Relaxed structures from a DFT study of Cl substituting for Al at the Σ3 (112)[1-10] symmetric tilt grain boundary in L12 Al3Sc

They can include metastable forms and reference structures, such as a clean host or a free molecule. Learned potentials proposed many of the starting structures, and made any amorphous part.

A slab (180 Al and 60 Sc atoms, net moment 1.4 μB), relaxed in r2SCAN with the first 40 atoms held:
240
Lattice="11.5587 7.0782 0 -11.5587 7.0782 0 0 0 37.88" pbc="T T F"
Sc -2.837 4.815 17.928
Sc 2.929 4.818 17.918
Sc -2.837 11.892 17.928
Sc 2.929 11.896 17.918
Al -5.735 4.847 17.97
Al 0.047 4.75 18.023
Al 5.824 4.847 17.97
Al 0.047 11.828 18.023
Al -9.948 7.14 18.99
Al -1.516 7.138 18.99
Al 1.611 7.14 18.99
Al 10.043 7.139 18.99
Al -7.164 7.185 18.992
Al -4.304 7.18 18.992
Al 4.395 7.185 18.992
Al 7.255 7.18 18.992
Sc 0.047 2.251 20.009
Sc 0.047 9.329 20.009
Al -7.126 4.617 20.231
Al -4.346 4.615 20.234
Al 4.433 4.617 20.231
Al 7.213 4.615 20.234
Al -1.445 4.704 20.295
Al 1.534 4.707 20.292
Al -1.445 11.782 20.295
Al 1.534 11.785 20.292
Sc -2.911 2.212 20.728
Sc 2.998 2.212 20.741
Al -5.736 9.197 20.747
Al 5.823 9.198 20.747
Sc -2.911 9.29 20.728
Sc 2.998 9.29 20.741
Al -7.139 6.947 21.748
Al 4.42 6.946 21.748
Al -10.132 7.026 21.709
Al -1.352 7.026 21.714
Al 1.427 7.026 21.709
Al 10.207 7.026 21.714
Al -4.331 6.947 21.751
Al 7.228 6.947 21.751
Al 2.768 3.915 5.454
Al 0.108 0.521 6.535
Al -2.683 7.167 6.517
Al 8.988 7.154 6.478
Al -5.518 7.185 6.665
Al 6.028 7.218 6.697
Al -1.513 2.531 7.215
Al 4.345 9.382 7.206
Al -7.144 9.501 7.152
Al -4.217 9.462 7.246
Al -1.525 9.481 7.197
Al 1.555 2.507 7.299
Sc 0.032 5.102 7.263
Al 1.573 9.523 7.291
Al 7.365 9.476 7.259
Sc -0.055 11.988 7.529
Al -5.741 4.741 7.927
Al 5.791 4.834 8.011
Sc 3.006 11.86 8.005
Sc -2.912 4.816 8.092
Sc 2.991 4.824 8.096
Sc -2.97 11.904 8.082
Al -10.039 7.181 8.81
Al 1.5 7.206 8.803
Al -7.181 7.206 8.873
Al -1.399 7.194 8.906
Al 10.155 7.206 8.921
Al -4.218 7.213 8.999
Al 4.386 7.202 8.957
Al 7.336 7.233 9.027
Sc 0.061 2.506 9.748
Al 2.95 2.46 9.744
Al 2.939 9.524 9.744
Sc 0.048 9.557 9.744
Al -2.827 2.467 9.772
Al -2.833 9.534 9.755
Sc 5.833 9.545 9.805
Sc -5.728 9.559 9.784
Al -7.186 4.838 10.543
Al -1.369 4.874 10.509
Al 1.454 4.881 10.499
Al -1.366 11.949 10.493
Al 1.464 11.944 10.463
Al -4.294 4.839 10.582
Al 4.38 4.849 10.595
Al 7.272 4.845 10.6
Al 0.064 0.133 11.394
Sc -8.617 7.203 11.415
Al -5.734 7.2 11.425
Al 0.053 7.217 11.403
Sc 2.93 7.201 11.443
Al 5.824 7.199 11.444
Sc -2.842 7.195 11.475
Sc 8.732 7.2 11.478
Al -1.381 2.483 12.271
Al 1.497 2.488 12.257
Al -7.178 9.554 12.282
Al -4.292 9.553 12.289
Al -1.392 9.564 12.264
Al 1.488 9.566 12.255
Al 4.383 9.55 12.288
Al 7.273 9.55 12.3
Sc -5.738 4.845 13.075
Al -2.832 4.826 13.084
Al 2.926 4.832 13.077
Sc 5.828 4.848 13.095
Sc 0.047 4.851 13.061
Al -2.829 11.908 13.087
Sc 0.052 11.928 13.052
Al 2.927 11.913 13.061
Al -10.065 7.214 13.933
Al -7.192 7.215 13.929
Al -4.283 7.213 13.941
Al -1.391 7.213 13.946
Al 1.485 7.216 13.938
Al 4.369 7.217 13.936
Al 7.283 7.216 13.949
Al 10.175 7.213 13.949
Sc -2.843 2.479 14.846
Al 0.049 2.477 14.807
Sc 2.939 2.483 14.836
Al -5.735 9.571 14.813
Sc -2.848 9.558 14.843
Al 0.046 9.561 14.807
Sc 2.938 9.562 14.835
Al 5.826 9.575 14.815
Al -7.184 4.871 15.544
Al 1.479 11.931 15.547
Al -1.386 4.848 15.556
Al 1.477 4.85 15.551
Al -4.285 4.867 15.552
Al 4.375 4.868 15.55
Al 7.278 4.868 15.557
Al -1.383 11.928 15.556
Sc -5.735 7.219 16.411
Sc 5.823 7.221 16.413
Sc 0.047 0.115 16.479
Al -8.611 7.217 16.452
Al -2.859 7.215 16.464
Sc 0.045 7.195 16.476
Al 2.947 7.219 16.457
Al 8.703 7.215 16.464
Al -1.449 2.395 17.456
Al 1.544 2.395 17.452
Al -1.452 9.472 17.456
Al 1.543 9.475 17.451
Al -7.156 9.506 17.559
Al -4.311 9.504 17.568
Al 4.402 9.506 17.561
Al 7.249 9.504 17.575
Al -2.857 4.577 22.625
Al 2.944 4.575 22.624
Al -2.857 11.655 22.625
Al 2.944 11.652 22.623
Sc -5.739 4.563 22.656
Sc 0.046 4.616 22.652
Sc 5.82 4.564 22.656
Sc 0.046 11.694 22.651
Al -1.382 2.222 23.289
Al 1.465 2.22 23.291
Al -4.29 9.28 23.35
Al -1.382 9.3 23.289
Al 1.465 9.298 23.291
Al 7.269 9.28 23.35
Al -7.175 9.281 23.356
Al 4.383 9.281 23.356
Sc -8.63 6.974 24.237
Al -5.73 6.966 24.233
Al 0.036 6.985 24.223
Sc 2.929 6.974 24.237
Al 5.828 6.966 24.233
Al 0.036 14.063 24.223
Sc -2.843 6.971 24.262
Sc 8.715 6.971 24.262
Al -7.177 4.61 25.11
Al -4.293 4.611 25.101
Al -1.399 4.612 25.089
Al 1.488 4.613 25.101
Al 4.381 4.61 25.11
Al 7.265 4.611 25.101
Al -1.399 11.69 25.089
Al 1.488 11.691 25.1
Al -2.841 2.235 25.895
Sc 0.035 2.25 25.861
Al 2.933 2.244 25.914
Sc -5.723 9.32 25.879
Al -2.841 9.313 25.895
Sc 0.035 9.328 25.861
Al 2.933 9.322 25.914
Sc 5.836 9.32 25.879
Al -10.111 6.968 26.728
Al -7.14 6.963 26.731
Al 1.448 6.968 26.729
Al 4.419 6.963 26.731
Al -4.29 6.959 26.797
Al -1.398 6.962 26.791
Al 7.269 6.959 26.797
Al 10.16 6.962 26.791
Sc -2.843 4.563 27.541
Sc -2.843 11.641 27.541
Al -5.717 4.586 27.649
Al 0.029 4.588 27.64
Sc 2.933 4.628 27.608
Al 5.842 4.586 27.65
Al 0.029 11.666 27.639
Sc 2.933 11.706 27.608
Al 1.449 2.274 28.44
Al -7.139 9.353 28.442
Al 1.449 9.352 28.44
Al 4.42 9.353 28.442
Al -1.379 2.227 28.45
Al -4.305 9.303 28.456
Al -1.379 9.305 28.45
Al 7.253 9.303 28.455
Al -8.625 7.114 28.991
Al 2.934 7.114 28.991
Al -2.844 6.848 29.329
Al 8.715 6.848 29.33
Sc -5.774 6.954 29.366
Sc 0.089 6.953 29.363
Sc 5.785 6.954 29.367
Sc 0.089 14.031 29.363
Al -7.058 4.491 30.185
Al -4.261 4.542 30.177
Al -1.426 4.542 30.18
Al 1.365 4.492 30.178
Al 4.501 4.491 30.185
Al 7.298 4.542 30.177
Al -1.426 11.621 30.18
Al 1.366 11.571 30.178
Sc -2.841 2.107 30.911
Sc 2.938 2.116 30.923
Al 0.013 2.339 30.922
Sc -2.84 9.186 30.911
Sc 2.938 9.194 30.923
Al -5.701 9.417 30.928
Al 0.013 9.418 30.922
Al 5.858 9.417 30.928
Al -8.632 6.219 31.404
Al 2.927 6.219 31.403
